Relaxed structures: amorphous Ta56Ti37Sc7 oxide

A learned potential made each cell by melting and quenching, and DFT then relaxed it at 0 K.

A cell of the glass, with its volume free (O72Sc2Ta18Ti12), relaxed in r2SCAN+rVV10:
104
Lattice="11.1542 0 0 0 11.1542 0 0 0 11.1542" pbc="T T T"
O 4.646 0.635 0.096
O 2.511 4.72 0.134
Ta 4.442 4.693 0.184
Ti 10.306 6.009 0.191
O 8.621 9.831 0.153
O 1.123 10.727 0.4
O 2.169 2.233 0.529
O 10.076 1.303 0.573
O 10.916 3.988 0.681
Ti 10.354 10.465 0.666
Ta 2.794 0.516 0.772
O 4.213 6.554 0.861
O 0.708 6.611 1.018
Ta 7.734 4.777 1.094
Ta 3.875 8.358 1.145
O 8.399 2.968 1.212
O 5.701 8.953 1.347
Ti 1.351 3.676 1.403
O 8.978 6.07 1.532
O 10.634 8.883 1.484
O 4.685 3.757 1.765
O 7.409 0.591 1.979
O 3.358 10.107 1.956
Ti 8.966 1.456 2.285
Ta 6.809 10.012 2.444
O 9.916 11.003 2.551
O 2.527 0.96 2.748
O 6.805 4.667 2.715
O 1.847 4.964 2.708
O 2.81 7.83 2.662
O 0.745 2.722 2.904
Ta 1.338 6.701 3.011
O 8.191 8.929 3.044
Ta 10.14 9.075 3.336
O 10.7 7.279 3.519
O 0.84 9.705 3.649
Ta 5.257 4.068 3.729
Ti 2.4 10.481 3.695
O 5.812 10.453 3.874
O 9.018 2.053 4.025
O 3.647 3.003 4.032
Ti 1.974 2.383 4.168
O 4.201 5.57 4.222
O 6.231 2.679 4.704
O 5.283 7.989 4.676
O 1.69 6.547 4.858
O 1.801 0.73 5.102
O 6.374 5.233 5.216
O 9.636 9.54 5.22
O 3.112 9.792 5.312
O 9.015 4.541 5.504
O 1.438 3.577 5.707
Ta 5.046 6.51 5.714
Sc 5.194 9.728 5.705
Ta 8.835 2.667 5.805
O 4.497 0.8 5.949
Ti 1.764 5.35 6.194
O 7.835 7.287 6.209
Ta 5.767 2.057 6.487
O 7.672 1.206 6.578
Ta 8.563 9.007 6.634
O 6.922 9.893 6.603
O 10.411 2.374 6.703
Ta 2.653 11.109 6.745
Ta 7.808 5.38 6.761
O 3.47 5.924 6.765
O 4.612 3.443 6.945
O 7.365 3.495 7.066
O 0.305 5.878 7.064
O 4.947 8.076 7.207
O 2.096 1.591 7.629
Ti 0.906 2.892 7.648
O 5.959 5.804 7.695
O 1.427 10.162 7.827
O 4.129 10.433 7.791
O 9.773 8.213 7.916
O 2.162 4.263 8.124
O 9.041 5.644 8.114
Ti 3.978 4.57 8.241
O 8.805 10.343 8.209
O 5.741 1.223 8.363
Ti 7.638 0.592 8.488
Ti 10.599 6.629 8.475
Ta 5.469 7.46 8.861
O 1.139 7.808 9.034
O 7.248 7.98 9.13
O 11.114 2.77 9.262
O 8.469 1.853 9.482
O 4.03 6.185 9.488
Ta 4.907 10.912 9.536
O 4.534 3.649 9.733
Ti 8.795 8.976 9.729
Ta 1.35 9.591 9.676
O 6.775 10.587 9.684
O 0.236 5.578 9.819
O 10.665 9.892 9.933
O 4.775 8.915 9.956
O 2.872 10.878 9.964
O 9.665 7.383 10.295
Sc 1.969 6.483 10.416
Ta 9.738 2.822 10.548
O 8.916 4.578 10.539
O 2.452 8.456 11.024
O 6.317 5.318 11.123

A cell of the glass, with its volume free (O69Sc3Ta17Ti11), relaxed in r2SCAN+rVV10:
100
Lattice="10.8683 0 0 0 10.8683 0 0 0 10.8683" pbc="T T T"
O 1.644 6.353 0.137
O 3.168 1.402 0.2
O 9.009 2.159 0.188
Ta 9.845 0.516 0.279
O 6.988 7.768 0.264
O 6.004 0.44 0.421
O 1.398 3.682 0.534
O 6.472 3.139 0.578
Ta 2.59 10.507 0.587
O 0.833 0.773 0.723
O 7.791 5.412 1.049
O 4.26 7.096 1.094
O 9.965 7.427 1.096
Ti 0.837 7.713 1.194
Ti 6.021 6.444 1.386
O 4.118 9.639 1.375
Ti 2.114 2.361 1.474
O 1.36 9.428 1.934
Ti 5.659 3.259 2.115
O 10.132 4.842 2.095
O 9.492 10.777 2.077
Ti 8.937 6.303 2.25
Ta 5.555 10.588 2.154
O 5.336 4.994 2.269
O 3.581 3.032 2.375
O 7.164 9.783 2.441
O 2.668 0.548 2.56
O 1.127 7.058 2.82
O 0.739 2.507 2.925
O 6.966 6.931 2.886
O 5.48 1.429 2.976
O 7.258 3.329 3.207
Ta 10.698 3.937 3.63
O 9.085 7.957 3.554
Ta 8.793 9.879 3.586
Ta 1.527 10.192 3.743
Sc 3.766 1.796 4.016
O 3.66 6.465 4.046
O 4.8 10.025 4.038
O 8.867 5.515 4.083
O 1.216 4.946 4.241
O 10.652 10.01 4.306
Ta 1.906 6.752 4.555
O 2.276 8.756 4.593
O 8.473 0.595 4.689
Ti 7.776 3.857 4.761
Ta 7.624 7.098 4.835
O 2.027 0.841 4.895
O 7.306 9.109 4.882
O 9.573 3.223 5.063
O 4.473 3.482 5.085
O 6.779 5.313 5.315
Sc 4.699 5.502 5.382
O 5.712 7.456 5.619
Ta 5.376 9.345 5.653
O 0.509 7.035 5.89
O 6.874 2.526 5.952
O 4.065 1.227 6.089
O 1.318 3.348 6.295
O 8.723 7.311 6.297
O 2.816 5.756 6.353
Ta 8.016 0.626 6.507
O 6.273 10.738 6.595
O 0.182 1.148 6.712
Ta 2.132 1.571 6.692
Ta 5.17 2.676 6.861
O 3.914 9.211 6.931
O 9.109 10.09 7.148
Sc 10.179 3.107 7.18
O 9.636 5.034 7.238
O 5.249 4.59 7.39
Ta 10.251 6.762 7.403
O 8.673 1.906 7.663
O 3.266 2.867 7.699
Ta 2.156 4.565 7.684
O 0.946 8.83 7.777
Ti 10.828 10.489 7.765
O 2.089 0.176 7.974
O 0.947 5.969 8.418
Ta 2.711 9.18 8.448
O 5.657 1.719 8.457
O 6.899 7.059 8.503
O 0.708 3.502 8.687
Ti 6.29 5.423 8.729
O 9.464 7.696 8.918
O 3.588 7.521 8.987
O 6.621 9.801 8.993
O 7.531 4.208 9.176
O 10.56 0.304 9.326
O 3.011 4.759 9.407
Ti 5.536 0.247 9.571
Ta 7.84 8.461 9.67
O 3.874 10.27 9.662
Ti 0.636 4.736 10.147
O 5.356 5.585 10.309
O 9.797 4.724 10.36
Ta 3.529 6.343 10.407
O 1.796 9.085 10.351
O 8.778 9.887 10.568
Ti 8.148 3.855 10.828

A cell of the glass, with its volume free (O72Sc2Ta18Ti12), relaxed in r2SCAN+rVV10:
104
Lattice="10.8789 0 0 0 10.8789 0 0 0 10.8789" pbc="T T T"
O 1.888 7.399 0.138
Ta 2.617 9.104 0.06
O 9.083 6.46 0.187
O 8.261 3.764 0.389
O 2.536 0.306 0.492
O 5.584 1.938 0.51
O 2.13 4.767 0.62
Ti 4.45 3.308 0.653
O 6.181 10.109 0.937
O 7.859 1.496 1.245
O 0.793 1.998 1.481
O 5.432 4.598 1.497
O 8.809 9.203 1.464
Ta 9.546 2.345 1.662
O 6.578 7.022 1.71
Ta 8.399 7.402 1.663
O 10.59 4.135 1.791
Ti 6.216 0.688 1.962
O 3.179 2.755 1.957
Ti 1.558 3.826 1.995
O 2.477 9.378 2.085
Ti 2.858 0.904 2.313
O 3.731 6.446 2.385
O 4.504 0.461 2.667
Ti 5.52 5.917 2.72
O 9.732 0.817 2.761
O 9.487 6.346 2.938
O 8.747 3.46 3.119
O 7.185 0.114 3.359
O 1.428 5.08 3.402
O 10.65 9.241 3.448
Ta 8.851 10.066 3.359
O 1.598 0.53 3.594
Ti 10.328 4.795 3.576
O 7.994 8.229 3.62
Ta 1.574 9.35 3.748
O 6.977 5.468 3.975
Ti 3.033 6.233 3.979
O 0.392 2.941 4.114
O 6.042 2.766 4.238
O 1.807 7.531 4.171
O 4.254 4.669 4.267
O 4.962 7.244 4.353
O 3.263 1.941 4.51
Ta 7.645 3.728 4.716
Ti 8.326 6.846 4.789
O 9.228 4.992 5.092
O 8.969 10.311 5.248
Ta 1.397 1.951 5.278
Ta 4.461 3.107 5.318
O 2.549 9.768 5.329
O 8.638 2.28 5.492
O 5.713 9.579 5.539
O 9.75 7.541 5.608
O 0.359 0.396 5.764
O 2.317 3.642 5.934
O 3.466 6.505 6.102
Ta 5.117 7.763 6.135
O 7.162 7.397 6.171
Ta 9.448 0.863 6.385
O 6.819 4.188 6.441
O 5.08 1.551 6.546
O 0.879 6.098 6.632
O 0.012 2.546 6.865
Ta 5.912 10.739 6.982
O 7.612 0.488 7.133
Ta 2.477 5.196 7.097
O 2.601 0.976 7.212
O 4.291 3.961 7.236
O 0.669 9.007 7.199
Ta 2.322 9.975 7.224
Ta 10.529 7.416 7.345
O 3.937 8.973 7.262
O 5.59 6.499 7.683
O 8.965 6.26 7.931
Ti 6.021 4.46 8.009
O 6.367 9.028 8.022
O 9.943 0.623 8.282
Ta 7.369 7.244 8.297
O 9.078 8.705 8.304
O 1.403 4.197 8.442
Sc 4.098 2.011 8.474
Ta 10.761 2.914 8.749
O 8.851 3.296 8.767
O 2.951 6.031 8.802
O 5.136 0.172 8.861
O 6.12 2.871 8.85
O 0.293 6.956 9.113
O 2.225 9.743 9.212
O 7.071 5.479 9.283
O 1.331 1.792 9.386
Ti 9.387 10.149 9.394
O 7.731 10.832 9.83
O 3.757 3.316 9.902
Ta 1.468 5.762 9.947
O 10.673 4.521 10.031
Ta 6.057 9.624 10.012
Sc 7.562 2.107 10.146
Ti 8.798 4.918 10.052
O 7.143 8.055 10.092
O 4.381 8.771 10.514
O 9.929 1.86 10.596
O 10.812 10.144 10.578
Ti 0.805 0.886 10.822

A cell of the glass, with its volume free (O72Sc2Ta18Ti12), relaxed in r2SCAN+rVV10:
104
Lattice="11.2572 0 0 0 11.2572 0 0 0 11.2572" pbc="T T T"
O 10.346 1.901 0.168
Ta 6.161 2.453 0.352
O 10.817 8.08 0.634
O 6.637 4.244 0.663
O 4.607 9.197 0.678
O 1.778 5.973 0.769
O 7.477 1.171 1.031
O 5.391 6.709 1.008
Ta 0.76 1.225 1.069
O 1.737 2.908 1.113
O 2.478 0.357 1.44
Ta 2.75 4.455 1.435
O 0.097 10.55 1.369
O 4.797 1.851 1.477
Ta 1.156 7.527 1.617
O 4.484 4.387 2.171
Ta 4.861 8.145 2.255
Ta 6.247 5.244 2.352
O 7.746 6.519 2.517
O 2.981 7.734 2.453
O 9.077 10.78 2.477
Ta 3.876 0.585 2.637
O 0.083 1.196 2.776
O 0.136 6.664 2.832
O 5.769 0.154 3.002
Ta 7.627 0.516 3.002
O 6.461 8.889 3.049
O 3.898 9.944 3.232
O 2.187 4.784 3.255
O 0.996 9.151 3.33
Ta 10.812 10.486 3.299
O 5.226 6.462 3.517
O 6.869 4.043 3.577
Ti 8.128 7.801 3.733
O 8.184 2.041 3.789
O 9.746 8.876 3.841
O 3.222 1.626 3.98
Ti 2.66 8.737 4.401
Sc 11.143 7.377 4.687
Ti 5.524 10.046 4.718
O 1.999 7.14 4.811
O 7.361 10.851 4.799
O 9.266 6.644 4.861
O 4.488 8.359 4.907
O 10.91 0.118 4.997
Ti 2.279 5.109 5.002
O 7.074 7.586 5.196
Ta 7.457 3.191 5.279
O 9.158 4.134 5.273
O 4.611 0.105 5.422
O 5.711 2.445 5.433
O 0.514 5.314 5.536
Ti 5.391 6.65 5.479
O 2.712 3.422 5.668
O 6.689 5.19 5.76
O 2.068 9.697 5.81
Ta 3.876 1.948 5.918
O 3.811 5.775 5.974
O 8.521 1.449 6.205
Ti 8.27 6.095 6.294
Ti 10.55 4.298 6.402
O 10.976 8.358 6.532
O 6.173 9.639 6.554
Ta 10.403 0.838 6.715
O 11.095 2.587 6.828
O 9.314 10.404 6.79
Ta 7.464 11.015 6.876
O 2.957 0.946 7.242
O 7.539 3.515 7.299
O 5.254 7.232 7.304
Ti 1.222 9.107 7.307
O 9.689 5.46 7.423
O 2.11 7.491 7.54
O 8.038 7.42 7.56
O 4.535 2.912 7.655
O 0.584 11.176 7.672
O 6.463 1.018 7.881
Ti 3.5 6.503 7.859
Sc 9.492 8.734 7.899
Ti 6.421 8.432 8.305
O 2.783 4.917 8.373
Ta 6.291 2.856 8.474
O 7.721 9.824 8.496
O 9.629 1.109 8.693
O 2.376 9.729 8.732
Ta 2.129 0.499 8.913
O 11.09 8.918 9.085
O 5.121 9.392 9.134
O 5.598 4.681 9.183
Ti 3.545 3.611 9.336
O 2.241 2.339 9.457
O 3.892 7.143 9.719
O 6.561 7.241 9.782
O 7.531 2.311 10.04
O 5.052 2.325 10.097
O 3.53 0.011 10.19
Ta 3.635 9.38 10.272
O 0.827 0.175 10.438
Ta 9.058 1.048 10.421
Ti 5.322 6.135 10.365
O 9.432 10.49 10.747
Ta 11.23 9.595 10.845
O 3.703 4.523 10.952
O 1.876 8.9 11.251

A cell of the glass, with its volume free (O72Sc2Ta18Ti12), relaxed in r2SCAN+rVV10:
104
Lattice="11.059 0 0 0 11.059 0 0 0 11.059" pbc="T T T"
Ta 4.716 1.683 0.109
O 9.793 1.66 0.187
O 6.728 1.784 0.402
O 5.525 8.377 0.441
Ti 5.875 4.832 0.583
O 7.069 6.297 0.643
O 10.469 6.679 0.707
O 8.058 10.608 0.653
O 4.739 10.942 0.719
Ti 0.712 5.443 0.914
O 2.114 10.118 0.945
O 10.748 3.946 1.146
O 4.278 5.687 1.195
Ta 8.78 7.056 1.363
Ta 4.19 9.226 1.41
O 1.239 1.674 1.613
O 3.985 2.382 1.679
Ta 10.522 2.279 1.96
Ta 7.467 0.715 2.12
O 6.084 3.974 2.08
O 9.122 8.645 2.189
O 8.598 2.12 2.429
O 1.56 5.823 2.415
Ta 1.494 0.028 2.523
O 10.518 0.18 2.596
O 3.203 7.999 2.588
Ta 3.469 6.069 2.819
O 5.661 9.209 2.911
O 5.944 1.294 3.003
O 8.691 6.039 2.968
O 3.421 10.659 2.987
Ta 4.839 2.941 3.361
O 0.853 9.431 3.372
O 3.503 4.25 3.487
Ti 9.881 9.661 3.619
O 7.993 10.603 3.569
O 10.823 2.857 3.772
O 5.131 6.279 3.779
O 10.689 7.634 4.24
O 1.659 0.868 4.288
Ta 6.561 9.42 4.541
O 3.837 1.915 4.693
O 8.337 8.386 4.665
Ti 3.643 0.004 4.757
Ta 9.128 6.494 4.793
Ta 1.423 8.144 4.775
O 5.965 3.602 4.863
O 2.502 6.585 4.93
O 10.357 5.095 5.072
O 8.534 2.271 5.168
O 5.351 10.749 5.161
O 2.821 9.438 5.339
O 10.103 10.174 5.355
Ta 10.105 3.248 5.495
O 7.464 5.829 5.466
Ti 5.692 6.248 5.457
O 5.774 8.048 5.617
Ti 1.995 2.108 5.651
O 2.289 3.917 5.902
Ta 7.093 3.018 6.239
O 0.3 2.271 6.448
O 0.849 8.436 6.534
Ti 9.117 9.184 6.532
O 7.491 9.952 6.456
Ti 2.625 5.487 6.645
O 2.644 0.747 6.696
O 4.595 5.376 6.671
O 9.519 7.277 6.651
O 8.782 4.083 6.841
O 6.547 1.452 6.911
O 0.912 5.928 7.258
Sc 2.566 9.273 7.402
O 4.03 2.68 7.821
O 3.205 7.455 7.804
O 4.368 10.294 7.813
O 6.555 4.026 7.881
Ti 10.891 7.093 8.007
Sc 6.381 10.759 7.995
O 9.587 9.249 8.314
Ta 3.573 0.898 8.496
Ti 4.69 4.201 8.48
O 3.015 4.999 8.517
Ta 8.349 4.799 8.705
O 9.276 2.996 8.925
O 7.313 6.382 8.873
O 9.919 5.852 8.967
O 2.061 10.537 9.002
O 8.125 0.461 9.2
O 1.099 7.959 9.24
O 6.907 9.206 9.25
O 5.331 0.975 9.308
Ta 3.068 6.789 9.597
O 4.923 6.401 9.783
Ti 6.558 7.588 10.099
Ta 8.812 9.84 10.092
O 3.052 1.579 10.203
Ta 8.343 2.096 10.232
O 4.997 3.652 10.314
Ti 1.384 9.494 10.341
O 7.666 4.051 10.415
O 1.876 5.693 10.641
O 10.665 9.895 10.63
O 8.427 8.065 10.717
O 3.11 8.354 10.759

A cell of the glass, with its volume free (O70Sc2Ta18Ti11), relaxed in r2SCAN+rVV10:
101
Lattice="10.8449 0 0 0 10.8449 0 0 0 10.8449" pbc="T T T"
O 8.132 6.85 0.038
Ta 6.335 6.741 0.147
Ta 3.689 1.251 0.246
O 10.017 2.178 0.173
Ti 0.004 3.978 0.588
O 5.541 8.323 0.644
Ta 1.452 9.458 0.617
O 0.205 7.975 0.684
O 7.79 3.162 0.783
O 1.741 3.943 0.756
O 5.895 5.206 1.127
O 10.453 5.724 1.144
Ti 6.542 9.931 1.13
O 2.504 0.145 1.201
O 3.933 2.852 1.385
Ta 5.943 3.308 1.422
O 8.002 0.383 1.579
O 5.07 0.082 1.79
Ta 9.428 1.442 1.974
O 10.276 3.425 2.288
O 7.382 8.713 2.282
O 10.718 0.095 2.407
Ta 0.47 6.899 2.41
Ta 2.665 3.997 2.494
O 2.071 5.898 2.48
O 1.642 8.731 2.497
O 6.343 2.4 2.913
O 1.753 2.402 2.983
O 4.469 4.443 3.09
O 10.164 8.37 3.239
O 4.297 8.913 3.61
Ti 4.462 10.76 3.554
O 8.909 2.069 3.703
O 7.852 4.526 3.747
O 10.542 5.647 3.714
Ti 8.391 8.446 3.71
Ta 0.716 9.93 3.94
Ta 9.625 3.988 4.081
O 2.406 10.826 4.116
O 4.186 1.764 4.322
O 2.544 4.008 4.571
O 5.912 10.828 4.552
Ti 2.445 1.912 4.663
O 5.497 6.319 4.664
Sc 6.388 1.943 4.812
O 7.996 7.038 4.768
O 8.331 9.796 4.844
Ta 4.243 4.859 5.024
Ti 4.484 7.979 5.074
O 0.921 8.432 5.127
O 10.815 0.336 5.18
Ti 7.256 5.5 5.242
O 3.118 6.59 5.185
O 10.613 2.993 5.514
O 5.848 3.843 5.453
O 9.035 4.851 5.908
O 6.002 8.476 6.047
O 7.931 1.39 6.052
Ti 1.832 7.441 6.33
O 3.339 8.836 6.346
Ta 9.741 1.467 6.437
O 2.449 2.044 6.475
Ti 7.445 9.918 6.453
O 1.036 5.801 6.842
O 3.911 4.73 6.982
O 6.519 5.73 7.058
O 9.233 10.44 7.237
O 6.158 0.042 7.374
Ta 10.268 4.725 7.448
Ti 6.3 7.579 7.71
O 7.732 8.548 7.732
O 9.333 3.002 7.803
O 1.081 8.707 7.767
O 0.137 1.068 7.969
O 2.96 7.061 8
Ti 1.862 1.726 8.124
O 9.519 6.199 8.137
O 2.526 10.823 8.099
O 5.432 2.544 8.182
O 1.189 3.717 8.173
Ta 5.437 4.419 8.275
Ta 3.231 9.087 8.383
Ta 2.35 5.276 8.549
O 5.038 8.731 8.475
Ta 10.616 9.84 8.508
Ta 6.086 0.779 9.078
O 7.907 1.407 9.156
O 5.742 6.394 9.242
O 7.11 4.166 9.292
O 9.65 8.609 9.349
O 3.924 4.606 9.469
O 1.183 6.004 9.719
O 4.371 0.059 9.756
O 2.579 2.024 9.839
Ta 8.532 3.04 9.799
O 9.937 4.426 9.781
Sc 10.011 6.742 10.101
O 2.639 8.74 10.236
O 6.835 10.256 10.234
O 0.433 10.468 10.23
O 5.612 2.005 10.784
